Relaxed surfaces of CoTe2 (Pnnm)

Miller indices refer to the conventional cell with roughly a = 5.3 Å, b = 6.3 Å, c = 3.9 Å. A slab's termination, or an adsorbate's site, needn't be the most stable one. Unless it was free, the lattice is the bulk crystal's, which may come from another functional.

A (120) slab (16 Co and 32 Te atoms, net moment 8.3 μB), relaxed in r2SCAN+D4:
48
Lattice="7.835 0 0 0 12.3749 0 0 0 25.1776" pbc="T T F"
Te 1.959 10.6 8.117
Te 0.023 4.452 8.397
Te 3.894 4.452 8.397
Te 1.959 7.376 8.405
Te 5.876 7.384 8.409
Te 5.876 10.635 8.438
Te 4.014 1.573 8.59
Te 7.738 1.573 8.59
Co 0.003 9.014 8.723
Co 3.914 9.014 8.723
Co 1.959 0.483 9.193
Co 1.959 5.206 9.948
Co 5.876 5.197 9.95
Te 0.021 8.905 11.141
Te 3.897 8.905 11.141
Te 5.876 11.912 11.071
Co 3.928 1.319 11.194
Co 7.825 1.319 11.194
Te 1.959 3.02 11.231
Te 5.876 3.017 11.26
Te 0.008 5.997 11.394
Te 3.91 5.997 11.394
Te 1.959 11.934 11.36
Co 1.959 9.705 12.613
Co 5.876 9.773 12.565
Te 3.925 1.105 13.784
Te 7.827 1.105 13.784
Te 5.876 7.543 13.817
Te 1.959 4.086 13.918
Te 5.876 4.082 13.947
Co 0.01 5.784 13.984
Co 3.907 5.784 13.984
Te 3.938 10.573 14.037
Te 7.814 10.573 14.037
Te 1.959 7.565 14.106
Co 1.959 1.905 15.228
Co 5.876 1.896 15.23
Co 5.876 6.619 15.985
Co 3.921 10.464 16.455
Co 7.832 10.464 16.455
Te 0.097 5.53 16.588
Te 3.821 5.53 16.588
Te 1.959 8.843 16.739
Te 3.941 2.65 16.781
Te 7.812 2.65 16.781
Te 1.959 12.094 16.769
Te 5.876 12.101 16.773
Te 5.876 8.877 17.06

A (120) slab (8 Co and 16 Te atoms, net moment 5.8 μB), relaxed in r2SCAN+D4 with the first 7 atoms held:
24
Lattice="3.9175 0 0 0 12.3749 0 0 0 25.4491" pbc="T T F"
Co 1.959 5.188 11.36
Te 0 8.906 12.589
Co 0 1.276 12.725
Te 1.959 11.935 12.696
Te 1.959 2.992 12.753
Te 0 6.021 12.86
Co 1.959 9.739 14.089
Te 1.959 2.831 7.144
Te 1.959 6.092 7.203
Te 0 12.372 7.237
Co 0 4.458 7.501
Co 1.959 0.724 8.767
Te 1.959 7.383 9.823
Te 0 4.358 9.945
Te 1.959 10.829 9.9
Co 0 9.124 10.052
Te 0 1.486 10.171
Te 0 1.027 15.322
Co 0 5.859 15.308
Te 1.959 4.211 15.522
Te 0 10.485 15.603
Te 1.959 7.537 15.666
Co 1.959 1.937 16.686
Te 0 2.102 18.281

A (010) slab (4 Co and 8 Te atoms, net moment 3.9 μB), relaxed in r2SCAN+D4:
12
Lattice="3.9175 0 0 0 5.3061 0 0 0 25.5251" pbc="T T F"
Te 1.959 1.379 7.064
Co 0 0.044 8.099
Te 1.959 3.801 8.72
Te 0 1.2 10.345
Co 1.959 2.673 11.158
Te 0 4.168 12.018
Te 1.959 1.515 13.507
Co 0 0.02 14.367
Te 1.959 3.853 15.18
Te 0 1.148 16.805
Co 1.959 2.698 17.426
Te 0 4.032 18.461

A (101) slab (8 Co and 16 Te atoms, net moment 8 μB), relaxed in r2SCAN+D4:
24
Lattice="6.3655 0 0 0 6.5956 0 0 0 25.1014" pbc="T T F"
Te 4.063 3.297 7.073
Te 5.486 6.595 7.073
Co 6.293 2.302 7.929
Co 3.256 5.6 7.929
Te 2.325 1.415 8.381
Te 0.858 4.713 8.381
Te 5.5 2.304 10.327
Te 4.049 5.602 10.327
Co 3.181 1.363 10.964
Co 0.001 4.66 10.964
Te 0.86 0.429 11.646
Te 2.323 3.727 11.646
Te 4.043 1.312 13.455
Te 5.505 4.61 13.455
Co 6.364 0.378 14.137
Co 3.184 3.676 14.137
Te 0.866 2.735 14.774
Te 2.317 6.033 14.774
Te 5.507 0.326 16.721
Te 4.041 3.623 16.721
Co 0.073 2.737 17.173
Co 3.11 6.035 17.173
Te 2.303 1.742 18.028
Te 0.88 5.039 18.028

A (110) slab (6 Co and 12 Te atoms, net moment 3.3 μB), relaxed in r2SCAN+D4:
18
Lattice="3.9175 0 0 0 8.287 0 0 0 25.7935" pbc="T T F"
Te 0 7.46 7.285
Te 1.959 1.842 8.121
Co 0 3.366 8.973
Co 1.959 7.602 8.968
Te 1.959 5.023 9.279
Te 0 7.849 10.547
Te 0 2.366 11.257
Te 1.959 5.169 12.268
Co 1.959 2.651 12.897
Co 0 6.795 12.897
Te 1.959 0.134 13.525
Te 0 2.937 14.536
Te 0 5.741 15.247
Te 1.959 0.28 16.514
Co 0 1.937 16.82
Co 1.959 5.987 16.826
Te 1.959 3.461 17.673
Te 0 6.13 18.509
